Relaxed point defects in Sr2PtTiO6 (I4/m)

Each is one defect in a periodic cell, named by the atoms that it adds and removes. Nearby atoms may have rearranged, and its site needn't be the most stable one. Unless it was free, the lattice is the bulk crystal's, which may come from another functional.

One interstitial C atom (CO36Pt6Sr12Ti6, charge +2), loosely relaxed in r2SCAN:
61
Lattice="8.2927 -2.7642 -3.9562 2.7642 8.2927 -3.9562 8.2927 2.7642 3.9562" pbc="T T T"
O 11.059 5.973 -5.841
C 9.871 6.426 -5.425
O 10.009 7.127 -4.297
O 9.572 4.448 -4.09
O 15.3 6.95 -4.13
O 9.55 -1.19 -4.034
O 7.053 1.291 -3.968
O 9.9 1.564 -3.958
Pt 8.327 2.838 -3.986
O 12.252 3.905 -4.006
O 6.732 4.035 -4.013
O 15.062 4.29 -3.996
O 7.04 6.73 -3.976
Pt 13.763 8.244 -3.956
Pt 8.264 -2.72 -3.939
Ti 5.488 5.549 -3.899
O 12.589 6.635 -3.805
O 4.263 7.043 -3.782
Ti 11.227 5.353 -3.71
Sr 8.45 0.34 -2.161
Sr 16.14 8.056 -2.104
O 11.004 -0.017 -2.005
O 5.441 0.144 -2.034
Sr 5.534 2.762 -2.037
O 13.764 2.798 -1.957
O 8.375 2.897 -1.958
O 5.589 5.44 -1.991
Sr 2.717 5.45 -2.022
Sr 8.229 5.501 -1.959
O 16.509 5.504 -2.02
O 8.444 8.179 -1.995
Sr 11.096 2.682 -1.857
O 2.868 2.766 -1.933
Sr 16.555 2.777 -1.947
Sr 13.906 5.43 -1.885
O 10.935 5.466 -1.935
Sr 5.602 8.309 -1.946
Sr 11.09 8.339 -1.922
O 13.678 8.349 -1.941
Pt 5.542 0.003 -0.055
O 15.059 1.331 -0.133
O 6.769 1.586 -0.072
O 12.587 4.258 -0.072
O 9.473 1.232 -0.016
O 12.283 1.5 0.024
Ti 13.797 2.729 0.028
Ti 2.807 2.766 -0.004
Ti 8.304 2.771 0.013
O 4.34 3.896 0.042
Pt 5.552 5.475 0.012
O 12.287 7.072 -0.002
Ti 8.309 8.235 -0.041
O 3.977 1.178 0.112
O 9.832 3.928 0.131
O 7.13 4.29 0.086
Pt 11.051 5.501 0.051
O 9.51 6.768 0.094
O 9.759 9.539 0.089
O 8.29 2.604 2.016
Sr 5.555 2.727 1.966
Sr 11.04 2.745 2.052

One interstitial C atom (CO36Pt6Sr12Ti6, charge +4), loosely relaxed in r2SCAN:
61
Lattice="8.2927 -2.7642 -3.9562 2.7642 8.2927 -3.9562 8.2927 2.7642 3.9562" pbc="T T T"
Sr 8.315 5.513 -5.913
O 11.099 5.602 -5.949
Sr 11.014 2.758 -5.835
O 15.136 4.253 -4.076
Ti 11.076 5.536 -4.088
O 9.508 -1.239 -4.02
Pt 13.781 2.771 -3.953
O 6.714 4.031 -3.976
O 12.299 4.09 -3.96
O 9.572 4.29 -4.028
Ti 5.626 5.593 -3.961
Ti 16.593 5.575 -3.983
O 15.379 7.01 -3.953
Pt 8.3 8.285 -3.954
O 9.767 1.459 -3.862
Pt 8.273 2.775 -3.92
O 7.05 6.781 -3.855
O 4.318 7.026 -3.947
O 9.835 7.034 -3.941
Ti 10.982 -0.031 -3.833
O 6.946 1.264 -3.795
O 12.538 6.78 -3.832
Sr 14.139 5.556 -2.234
O 2.401 2.887 -2.103
O 10.788 5.455 -2.052
Sr 11.071 8.4 -2.089
O 5.473 -0.129 -1.975
O 11.021 -0.095 -1.98
Sr 13.774 0.003 -2.012
Sr 11.03 2.685 -2.048
O 5.478 5.443 -2
O 16.59 5.423 -1.988
Sr 8.221 5.518 -1.957
Sr 5.526 8.259 -1.993
Sr 8.293 0.031 -1.939
Sr 5.601 2.797 -1.879
O 8.352 2.919 -1.902
O 13.757 2.922 -1.915
O 8.417 8.321 -1.94
O 13.882 8.348 -1.949
Sr 16.279 2.762 -1.751
Pt 11.893 5.574 -0.605
O 3.987 1.301 -0.071
O 6.845 1.487 -0.1
O 12.324 1.536 -0.106
Pt 11.06 0.021 0.018
O 15.031 1.208 -0.043
O 9.617 1.397 -0.018
Ti 8.201 2.756 0.036
O 4.161 4.012 -0.007
O 12.204 7.26 0.032
Pt 11.059 11.009 -0.013
Ti 13.84 2.671 0.059
O 6.973 4.204 0.072
O 9.849 9.41 0.083
O 9.444 6.496 0.163
O 12.47 4.127 0.344
O 9.703 4.267 0.361
C 10.035 5.478 0.733
O 8.218 2.66 1.954
Sr 11.034 2.732 2.013

One interstitial C atom (CO36Pt6Sr12Ti6), loosely relaxed in r2SCAN:
61
Lattice="8.2927 -2.7642 -3.9562 2.7642 8.2927 -3.9562 8.2927 2.7642 3.9562" pbc="T T T"
O 11.082 5.437 -5.91
Sr 8.404 5.597 -5.786
O 7.207 1.071 -4.068
Pt 8.347 2.712 -4.001
O 6.77 3.954 -3.961
O 12.589 6.758 -4.011
O 4.485 7.08 -3.953
Pt 2.857 8.221 -3.954
O 9.914 1.507 -3.888
O 12.289 3.931 -3.906
C 15.088 4.025 -3.881
O 9.602 4.274 -3.931
Ti 5.545 5.515 -3.945
Ti 11.154 5.504 -3.929
Ti 16.685 5.884 -3.939
O 7.12 6.666 -3.892
O 9.883 6.983 -3.906
O 15.727 7.424 -3.917
Pt 8.342 8.245 -3.918
O 9.567 -1.249 -3.821
O 14.707 5.224 -3.812
Sr 8.365 5.334 -2.107
O 16.807 5.597 -2.056
Sr 11.168 8.27 -2.095
Sr 5.493 8.409 -2.14
Sr 8.33 -0.032 -1.958
O 11.241 -0.013 -2.003
O 13.726 2.614 -1.95
O 2.571 2.737 -1.955
Sr 5.599 2.689 -1.951
O 8.252 2.663 -1.997
O 5.575 5.433 -1.996
O 11.091 5.558 -2.008
O 5.741 -0.149 -1.947
Sr 11.082 2.732 -1.945
Sr 2.853 5.496 -1.904
O 8.271 8.348 -1.889
O 13.839 8.26 -1.946
Sr 13.609 5.571 -1.674
O 15.101 1.127 -0.059
O 4.009 1.2 -0.1
O 9.563 1.193 -0.082
Ti 2.783 2.762 -0.056
O 4.253 3.867 -0.142
O 9.743 4.007 -0.095
O 10.088 9.314 -0.084
Pt 11.16 0.009 0.001
O 6.854 1.47 0.041
Ti 8.356 2.719 -0.024
Ti 13.883 2.707 0.026
O 7.026 4.099 0.022
Pt 5.538 5.421 0.008
Pt 10.897 5.661 -0.008
O 8.064 6.587 0.022
O 12.287 7.127 0.007
O 12.261 1.632 0.075
O 12.874 4.167 0.191
Sr 5.578 2.792 1.839
O 8.469 2.702 1.943
Sr 11.131 2.804 1.924
Sr 8.35 5.274 2.117

One interstitial C atom (CO36Pt6Sr12Ti6, charge +1, atomic moments summing to 1 μB), loosely relaxed in r2SCAN:
61
Lattice="8.2927 -2.7642 -3.9562 2.7642 8.2927 -3.9562 8.2927 2.7642 3.9562" pbc="T T T"
Sr 13.889 5.547 -5.897
O 11.104 5.99 -5.79
C 9.904 6.397 -5.348
O 10.05 7.149 -4.251
O 9.512 -1.139 -4.059
O 9.562 4.467 -4.123
O 15.323 6.97 -4.131
O 7.033 1.275 -3.956
O 9.908 1.584 -3.953
Pt 8.329 2.839 -3.986
O 12.237 3.881 -4.019
O 6.721 4.034 -4.02
O 15.054 4.302 -4.02
Pt 13.771 8.24 -3.952
Pt 8.273 -2.721 -3.937
Ti 5.495 5.555 -3.901
O 7.054 6.716 -3.934
O 4.294 7.063 -3.801
Ti 11.24 5.354 -3.706
O 12.627 6.61 -3.747
Sr 8.434 0.334 -2.161
Sr 16.168 8.075 -2.1
O 10.981 -0.042 -1.998
O 5.416 0.105 -2.036
Sr 5.531 2.763 -2.046
O 13.784 2.805 -1.961
Sr 16.546 2.782 -1.954
O 8.398 2.909 -1.971
O 5.564 5.418 -1.994
Sr 2.718 5.45 -2.019
Sr 8.232 5.5 -1.96
O 16.496 5.495 -2.032
O 8.457 8.219 -1.991
Sr 11.083 2.676 -1.865
O 2.885 2.798 -1.936
O 10.898 5.448 -1.931
Sr 13.921 5.42 -1.876
Sr 11.096 8.338 -1.927
O 13.701 8.384 -1.941
O 15.028 1.302 -0.104
O 6.752 1.608 -0.138
O 12.59 4.265 -0.072
Pt 5.542 0.012 -0.048
O 9.466 1.21 -0.027
O 12.263 1.51 -0.003
Ti 2.804 2.744 -0.004
Ti 13.805 2.725 0.033
Ti 8.297 2.765 0.035
Pt 5.55 5.471 0.007
Pt 11.048 5.501 0.049
O 12.275 7.087 -0.032
Ti 8.318 8.246 -0.038
O 3.912 1.174 0.089
O 4.354 3.876 0.068
O 9.843 3.918 0.147
O 7.149 4.312 0.067
O 9.492 6.749 0.09
O 9.78 9.505 0.103
O 8.237 2.589 1.943
Sr 5.566 2.724 1.967
Sr 11.038 2.743 2.043

One interstitial C atom (CO36Pt6Sr12Ti6, charge +3, atomic moments summing to 0.9 μB), loosely relaxed in r2SCAN:
61
Lattice="8.2927 -2.7642 -3.9562 2.7642 8.2927 -3.9562 8.2927 2.7642 3.9562" pbc="T T T"
Sr 11.042 2.763 -5.871
Sr 8.327 5.497 -5.896
O 11.092 5.6 -5.943
O 15.119 4.264 -4.081
O 9.504 -1.235 -4.036
O 6.695 4.017 -3.99
O 9.569 4.286 -4.01
Ti 11.063 5.543 -4.042
Ti 5.582 5.567 -3.963
Ti 16.592 5.575 -3.979
O 9.819 7.032 -3.969
Pt 8.289 8.276 -3.954
O 9.774 1.471 -3.852
Pt 8.265 2.769 -3.92
Pt 13.779 2.774 -3.94
O 12.286 4.085 -3.944
O 12.549 6.784 -3.872
O 4.333 7.043 -3.908
O 15.38 7.017 -3.943
Ti 10.982 -0.032 -3.846
O 6.958 1.247 -3.781
O 7.04 6.766 -3.828
Sr 14.103 5.579 -2.236
Sr 11.016 2.718 -2.059
O 2.389 2.929 -2.105
O 10.812 5.663 -2.056
Sr 11.058 8.334 -2.094
O 5.542 -0.25 -1.962
O 11.02 -0.118 -1.995
Sr 13.774 0.001 -2.002
O 5.463 5.407 -1.994
O 16.575 5.411 -1.987
Sr 8.247 5.524 -1.96
Sr 5.52 8.254 -1.995
O 13.921 8.395 -1.968
Sr 8.287 0.001 -1.943
Sr 5.615 2.802 -1.869
O 8.341 2.935 -1.901
O 13.764 2.962 -1.908
O 8.396 8.346 -1.934
Sr 16.288 2.765 -1.766
Pt 11.935 5.474 -0.537
O 12.321 1.54 -0.16
O 15.03 1.201 -0.077
O 3.974 1.298 -0.093
O 6.838 1.486 -0.111
O 12.159 7.318 -0.128
Pt 11.066 0.026 0.002
O 9.615 1.397 -0.045
Ti 8.203 2.744 0.044
O 4.167 4.007 0.015
Pt 11.055 11.009 -0.011
Ti 13.829 2.675 0.084
O 6.977 4.207 0.091
O 9.432 6.508 0.148
O 9.837 9.417 0.096
O 9.712 4.275 0.352
O 12.515 4.068 0.526
C 10.077 5.502 0.693
O 8.233 2.636 1.95
Sr 11.023 2.712 2.025
